Relaxed surfaces of SbBiO3 (P21/c)

Miller indices refer to the conventional cell with roughly a = 5.8 Å, b = 8.1 Å, c = 7.5 Å, beta = 113.0°. A slab's termination, or an adsorbate's site, needn't be the most stable one. Unless it was free, the lattice is the bulk crystal's, which may come from another functional.

A (010) slab (8 Bi, 24 O and 8 Sb atoms), relaxed in r2SCAN:
40
Lattice="5.6069 0 0 -2.8627 6.8985 0 0 0 30.5304" pbc="T T F"
Sb 0.874 4.506 7.255
O -0.825 5.508 7.261
Bi 4.604 1.533 8.239
O 1.813 5.966 8.234
O 2.739 3.382 8.503
O 0.104 3.458 8.81
O 0.938 0.917 9.012
Bi -1.867 5.412 9.072
Sb 1.849 2.424 10.005
O 3.669 1.441 10.094
O 2.25 4.951 11.591
Sb 0.447 5.835 11.698
Bi -0.486 1.904 12.665
O -0.448 4.358 12.737
O 1.448 0.058 12.938
O 1.229 6.846 13.237
O 3.165 2.528 13.426
Bi 3.206 4.967 13.505
Sb 2.273 1.044 14.464
O 0.451 1.947 14.58
O -0.98 5.396 15.95
Sb 0.841 4.493 16.067
Bi 4.638 1.518 17.026
O 1.733 5.977 17.105
O 2.66 3.396 17.294
O 0.016 3.507 17.592
O 0.984 0.909 17.793
Bi -1.918 5.354 17.866
Sb 1.878 2.386 18.833
O 3.682 1.502 18.94
O 2.238 4.89 20.436
Sb 0.418 5.873 20.525
Bi -0.435 1.962 21.458
O -0.493 4.367 21.518
O 1.535 0.008 21.72
O 1.308 6.831 22.027
O 3.244 2.516 22.296
Bi 3.172 4.982 22.292
Sb 2.306 1.057 23.275
O 0.606 2.059 23.27
